Relaxed structures from a DFT study of these cases:
- an O vacancy with added 2 F near the interface of HfO2 on Si(001)
- an O vacancy near the interface of HfO2 on Si(001)

They can include metastable forms and reference structures, such as a clean host or a free molecule. Learned potentials proposed many of the starting structures, and made any amorphous part.

A periodic cell (F2H4Hf39O89Si104), relaxed in HSE06:
238
Lattice="10.8885 0 0 0 10.8885 0 -0.3885 -0.5417 31.6355" pbc="T T T"
O 1.337 9.354 0.184
O 1.186 4.135 0.305
Si 7.637 8.39 0.398
Si 0.167 10.482 0.405
Si 5.367 10.716 0.447
Si 2.408 3.073 0.555
Si 5.835 4.971 0.736
Si 10.872 5.186 0.661
Si 2.395 8.224 0.711
Si 7.448 3.181 0.767
Si 1.236 1.315 1.687
Si 9.33 9.482 1.7
Si 6.537 1.338 1.864
Si 9.306 4.032 1.939
Si 3.978 4.106 1.936
Si 6.695 6.798 1.903
Si 3.93 9.508 1.894
Si 1.139 6.746 1.979
Si 8.019 -0.018 3.119
Si 10.728 2.605 3.15
Si 2.55 0.019 3.184
Si 5.283 8.127 3.234
Si 10.626 8.154 3.205
Si 5.216 2.661 3.292
Si 2.589 5.444 3.278
Si 8.05 5.477 3.3
Si 9.357 1.307 4.545
Si 1.192 4.017 4.53
Si 1.156 9.524 4.521
Si 6.667 9.518 4.529
Si 3.872 1.319 4.633
Si 6.628 4.068 4.574
Si 3.912 6.809 4.626
Si 9.381 6.808 4.659
Si 5.291 -0.04 5.916
Si 10.699 -0.035 5.923
Si 8.004 2.692 5.904
Si 10.758 5.401 5.924
Si 2.517 8.172 5.919
Si 7.985 8.172 5.944
Si 2.521 2.697 5.952
Si 5.27 5.42 5.95
Si 1.16 1.333 7.287
Si 6.639 1.334 7.281
Si 3.899 4.058 7.302
Si 9.368 4.054 7.262
Si 1.202 6.776 7.3
Si 6.632 6.8 7.287
Si 3.908 9.504 7.269
Si 9.349 9.507 7.309
Si 2.548 -0.021 8.612
Si 5.27 2.691 8.643
Si 10.707 2.703 8.641
Si 8.014 5.432 8.604
Si 5.251 8.14 8.637
Si 10.708 8.132 8.649
Si 7.987 -0.022 8.664
Si 2.556 5.419 8.673
Si 3.883 1.33 9.994
Si 9.356 1.352 10.003
Si 1.18 4.046 10.021
Si 6.651 4.087 9.954
Si 3.929 6.777 10.022
Si 9.355 6.761 10.011
Si 1.205 9.504 9.974
Si 6.596 9.5 10.009
Si -0.134 -0.004 11.325
Si 8.001 2.752 11.319
Si 2.55 8.145 11.342
Si 7.944 8.098 11.34
Si 5.221 -0.023 11.365
Si 2.536 2.676 11.382
Si 5.304 5.402 11.358
Si 10.725 5.413 11.386
Si 6.572 1.44 12.619
Si 9.348 9.5 12.572
Si 3.934 4.037 12.701
Si 9.358 4.055 12.749
Si 1.239 6.771 12.718
Si 3.864 9.49 12.747
Si 1.187 1.325 12.784
Si 6.623 6.738 12.779
Si 7.986 0.059 13.79
Si 10.683 8.151 13.943
Si -0.152 2.733 14.137
Si 5.264 2.721 14.125
Si 2.663 5.42 14.08
Si 5.215 8.111 14.09
Si 2.531 -0.053 14.169
Si 8.013 5.38 14.155
Si 6.673 9.605 15.118
Si 9.241 1.311 15.295
Si 9.457 6.772 15.389
Si 1.087 9.418 15.428
Si 3.982 1.278 15.517
Si 1.285 4.121 15.465
Si 6.633 4.043 15.564
Si 3.934 6.77 15.592
Si 8.076 8.335 16.402
Si 1.981 7.617 16.63
Si 10.276 10.573 16.591
Si 5.554 -0.018 16.734
Si 0.324 5.874 16.699
F 1.258 1.424 16.815
Si 7.681 2.296 16.757
Si 2.485 2.559 16.796
Si 5.29 5.362 17.033
O 9.119 9.452 17.189
O 6.62 1.127 17.287
O 6.908 7.658 17.269
F 4.172 4.209 17.469
H 8.365 2.837 17.954
H 2.196 8.029 18.034
O 4.999 9.915 17.957
O 10.457 0.337 18.093
O -0.036 5.414 18.201
O 2.563 2.556 18.444
O 5.788 5.795 18.526
Hf 5.975 7.982 19.04
Hf 1.007 1.402 19.373
O 7.716 8.906 19.395
Hf 9.18 10.209 19.355
O 1.698 10.336 19.483
O 3.912 7.891 19.578
O 10.573 2.823 19.735
Hf 3.687 9.997 19.71
O 8.052 0.888 19.905
O 8.573 6.119 19.86
O 4.306 1.055 19.981
O 5.941 3.008 20.036
Hf 10.112 4.839 19.951
Hf 3.895 3.172 20.204
O 10.109 8.733 20.329
O 2.475 4.598 20.513
Hf 6.828 4.941 20.468
O 8.506 3.752 20.643
O 5.507 9.738 20.623
O 10.51 0.387 20.761
Hf 6.217 0.935 20.788
O 6.512 7.105 20.759
O 2.048 1.981 21.034
O 4.812 5.06 21.053
Hf 3.331 6.623 21.146
Hf 8.376 7.82 21.184
Hf 9.215 1.994 21.372
O 0.323 5.268 21.54
Hf 0.843 9.586 21.469
O 1.514 7.645 21.574
O 2.921 10.067 21.615
O 7.679 9.84 21.864
O 7.318 1.933 22.204
O 4.001 2.887 22.24
Hf 1.651 3.812 22.286
O 4.416 7.686 22.332
O 9.138 6.344 22.437
O 6.897 4.915 22.511
O 5.233 0.472 22.647
O -0.231 2.822 22.551
Hf 3.179 0.863 22.724
Hf 5.717 9.105 22.744
O 3.037 5.453 22.939
O 10.214 8.734 22.872
Hf 0.163 6.765 22.999
Hf 4.998 4.53 23.221
O 1.082 -0.239 23.255
O 7.42 7.948 23.257
O 9.241 0.752 23.388
O 2.029 2.252 23.669
Hf 8.632 9.746 23.715
Hf 7.839 5.995 24.032
Hf 0.206 1.481 24.085
Hf 6.776 1.481 24.111
O 0.87 5.045 24.062
O 1.638 7.731 24.348
O 5.913 3.218 24.415
O 6.697 10.349 24.389
O 3.307 -0.251 24.488
O 5.739 5.981 24.52
O 9.94 6.644 24.848
O 4.991 8.587 24.757
Hf 2.616 6.003 24.953
O 3.659 4.255 25.083
O 8.553 4.406 25.232
Hf 1.66 9.584 25.256
O 0.255 2.858 25.542
O 5.159 1.304 25.627
O 8.859 9.602 25.71
O 0.732 0.404 25.786
O 7.994 1.509 25.77
Hf 10.526 4.801 25.775
O 7.663 7.029 25.852
Hf 4.777 10.255 25.9
Hf 5.691 7.248 26.102
Hf 4.412 3 26.369
O 3.671 6.833 26.491
O 1.422 5.664 26.554
Hf 9.424 7.766 26.573
O 0.35 8.721 26.726
O 3.053 9.492 26.783
Hf 7.828 3.275 26.881
O 5.964 4.163 26.908
O 6.232 9.182 27.051
Hf 8.031 -0.147 27.321
O 2.543 2.685 27.334
Hf 0.508 1.822 27.357
O 9.806 3.386 27.369
O 9.914 5.988 27.52
O 9.842 0.492 27.862
O 4.514 0.294 27.957
O 7.131 1.683 28.041
Hf 2.36 6.656 28.125
O 6.126 6.717 28.121
O 8.921 8.899 28.216
O 1.451 0.213 28.55
O 3.702 5.271 28.676
Hf -0.056 9.72 28.69
O 4.757 2.932 28.782
O 7.843 4.312 28.752
Hf 3.131 9.921 28.806
Hf 5.871 4.869 28.893
Hf 10.131 4.624 29.029
O 1.652 8.451 28.99
O 0.567 2.971 29.084
O 6.95 -0.466 29.189
Hf 2.542 3.603 29.153
O 1.236 5.354 29.19
O 4.381 8.432 29.249
Hf 6.36 8.466 29.18
Hf 5.656 1.145 29.281
O 7.481 7.368 30.509
O 10.233 10.238 30.522
O 4.451 -0.03 30.665
O 2.779 2.436 30.761
O 5.38 4.844 30.812
H 7.275 2.297 30.926
O 9.796 5.112 30.92
H 2.659 7.006 31.194
O 6.09 9.025 31.611

A periodic cell (F2H4Hf39O89Si104), relaxed in HSE06:
238
Lattice="10.8885 0 0 0 10.8885 0 -0.3885 -0.5417 31.6355" pbc="T T T"
O 1.345 9.366 0.186
O 1.191 4.146 0.303
Si 7.641 8.399 0.402
Si 0.169 10.489 0.407
Si 5.371 10.722 0.451
Si 2.412 3.082 0.557
Si 5.84 4.979 0.737
Si 10.876 5.195 0.662
Si 2.399 8.234 0.716
Si 7.452 3.19 0.768
Si 1.239 1.325 1.688
Si 9.334 9.492 1.705
Si 6.541 1.348 1.867
Si 9.311 4.042 1.941
Si 3.982 4.117 1.938
Si 6.699 6.807 1.905
Si 3.935 9.517 1.899
Si 1.142 6.756 1.982
Si 8.024 -0.006 3.124
Si 2.554 0.032 3.187
Si 10.734 2.616 3.153
Si 5.289 8.138 3.238
Si 10.631 8.165 3.211
Si 5.221 2.673 3.297
Si 2.595 5.456 3.281
Si 8.057 5.487 3.302
Si 9.362 1.32 4.55
Si 1.197 4.028 4.535
Si 1.162 9.537 4.526
Si 6.672 9.528 4.535
Si 3.876 1.33 4.637
Si 6.635 4.081 4.578
Si 3.918 6.822 4.63
Si 9.386 6.818 4.663
Si 5.296 -0.027 5.922
Si 10.706 -0.021 5.928
Si 8.011 2.706 5.909
Si 10.764 5.413 5.93
Si 2.524 8.186 5.924
Si 7.991 8.182 5.95
Si 2.527 2.71 5.957
Si 5.279 5.436 5.955
Si 1.166 1.347 7.295
Si 6.644 1.349 7.286
Si 3.908 4.073 7.302
Si 9.375 4.068 7.27
Si 1.209 6.789 7.304
Si 6.64 6.814 7.3
Si 3.914 9.519 7.278
Si 9.354 9.519 7.311
Si 2.556 -0.004 8.623
Si 5.277 2.709 8.646
Si 8.022 5.443 8.618
Si 5.259 8.159 8.649
Si 7.993 -0.009 8.665
Si 10.715 2.719 8.651
Si 2.568 5.435 8.674
Si 10.714 8.146 8.652
Si 3.889 1.355 10.001
Si 9.36 1.363 10.007
Si 1.198 4.062 10.025
Si 6.657 4.096 9.969
Si 3.937 6.791 10.03
Si 9.368 6.775 10.019
Si 1.207 9.519 9.979
Si 6.602 9.526 10.021
Si -0.129 0.014 11.332
Si 8.006 2.752 11.332
Si 7.953 8.116 11.342
Si 2.556 8.164 11.344
Si 5.232 0.018 11.377
Si 2.546 2.694 11.4
Si -0.136 5.432 11.389
Si 5.306 5.412 11.369
Si 9.352 9.518 12.579
Si 6.575 1.47 12.669
Si 3.944 4.052 12.729
Si 9.393 4.052 12.729
Si 1.265 6.785 12.734
Si 3.858 9.534 12.733
Si 1.188 1.34 12.795
Si 6.63 6.758 12.775
Si 7.988 0.061 13.822
Si 10.7 8.173 13.939
Si 2.671 5.425 14.115
Si 8.045 5.373 14.11
Si 5.196 8.142 14.058
Si 2.531 -0.029 14.182
Si -0.143 2.744 14.157
Si 5.259 2.753 14.19
Si 6.644 9.61 15.138
Si 9.238 1.328 15.314
Si 9.482 6.757 15.354
Si 1.097 9.43 15.435
Si 1.296 4.102 15.494
Si 3.931 1.3 15.562
Si 6.681 4.121 15.592
Si 3.968 6.803 15.594
Si 8.055 8.276 16.347
Si 1.996 7.627 16.638
Si 10.255 10.551 16.579
Si 5.527 0.004 16.741
Si 0.339 5.874 16.698
Si 7.676 2.323 16.779
Si 2.716 2.813 16.902
Si 5.816 5.938 16.941
F 3.945 3.97 17.046
F 1.294 1.574 17.058
O 6.829 7.377 17.133
O 9.084 9.4 17.148
O 6.597 1.156 17.279
H 8.36 2.827 17.992
H 2.188 8.051 18.042
O 5.007 9.903 17.962
O 10.425 0.287 18.091
O -0.055 5.434 18.201
O 2.64 2.643 18.562
O 5.729 5.817 18.579
Hf 5.927 7.986 19.148
Hf 1.029 1.43 19.265
O 7.713 8.823 19.268
Hf 9.151 10.192 19.352
O 1.701 10.364 19.446
O 3.886 7.903 19.615
O 10.574 2.814 19.724
Hf 3.664 10.015 19.701
O 8.03 0.878 19.882
Hf 10.098 4.821 19.94
O 8.534 6.093 19.853
O 4.303 1.044 20.008
O 5.938 3 20.055
Hf 3.887 3.179 20.243
O 10.107 8.706 20.291
O 2.479 4.623 20.55
Hf 6.821 4.917 20.494
O 8.5 3.729 20.641
O 5.52 9.706 20.6
O 10.495 0.364 20.735
Hf 6.211 0.944 20.784
O 6.502 7.13 20.824
O 2.044 1.989 21.03
O 4.816 5.059 21.087
Hf 3.3 6.61 21.169
Hf 8.411 7.798 21.186
Hf 9.229 1.968 21.357
Hf 0.822 9.592 21.449
O 0.304 5.249 21.534
O 1.498 7.636 21.57
O 2.896 10.059 21.598
O 7.745 9.784 21.787
O 7.324 1.911 22.201
O 4.005 2.871 22.278
Hf 1.631 3.791 22.288
O 9.132 6.323 22.431
O 4.391 7.687 22.352
O 6.9 4.891 22.528
O 5.227 0.44 22.629
O -0.242 2.808 22.552
Hf 3.171 0.856 22.708
Hf 5.728 9.07 22.725
O 10.205 8.704 22.834
O 3.029 5.447 22.958
Hf 0.163 6.75 22.995
Hf 4.99 4.521 23.242
O 1.058 -0.263 23.254
O 7.433 7.943 23.266
O 9.243 0.738 23.371
O 2.018 2.232 23.67
Hf 8.638 9.734 23.699
Hf 7.839 5.987 24.039
Hf 0.198 1.466 24.087
Hf 6.781 1.47 24.109
O 0.861 5.031 24.065
O 1.626 7.718 24.349
O 6.727 10.337 24.333
O 5.913 3.207 24.434
O 3.293 -0.261 24.482
O 5.74 5.98 24.524
O 9.933 6.637 24.843
O 5.006 8.593 24.754
Hf 2.609 5.995 24.961
O 3.66 4.249 25.095
O 8.551 4.398 25.234
Hf 1.65 9.575 25.251
O 0.249 2.848 25.543
O 5.167 1.281 25.622
O 8.871 9.593 25.694
O 0.727 0.394 25.788
O 8.001 1.498 25.762
Hf 10.522 4.792 25.776
O 7.662 7.019 25.86
Hf 4.752 10.245 25.902
Hf 5.691 7.25 26.104
Hf 4.422 2.985 26.368
O 3.668 6.837 26.489
O 1.418 5.654 26.559
Hf 9.425 7.76 26.571
O 0.351 8.709 26.731
O 3.042 9.492 26.786
Hf 7.826 3.27 26.882
O 5.963 4.16 26.909
O 6.235 9.189 27.043
Hf 8.029 -0.153 27.31
O 2.546 2.676 27.333
Hf 0.507 1.817 27.358
O 9.804 3.379 27.372
O 9.912 5.982 27.52
O 9.839 0.486 27.86
O 4.505 0.294 27.959
O 7.123 1.676 28.028
Hf 2.356 6.655 28.127
O 6.127 6.72 28.123
O 8.914 8.895 28.209
O 1.446 0.209 28.554
O 3.702 5.272 28.676
Hf -0.06 9.716 28.691
O 4.758 2.931 28.781
O 7.841 4.307 28.75
Hf 3.128 9.921 28.816
Hf 5.87 4.87 28.893
Hf 10.132 4.621 29.031
O 1.653 8.449 28.994
O 0.569 2.969 29.082
Hf 2.543 3.6 29.15
O 6.951 -0.464 29.186
O 1.235 5.352 29.191
O 4.387 8.437 29.248
Hf 6.367 8.468 29.182
Hf 5.654 1.142 29.28
O 7.488 7.377 30.513
O 10.23 10.235 30.523
O 4.451 -0.028 30.666
O 2.782 2.441 30.761
O 5.384 4.85 30.812
H 7.278 2.304 30.927
O 9.797 5.116 30.919
H 2.664 7.015 31.198
O 6.094 9.032 31.612
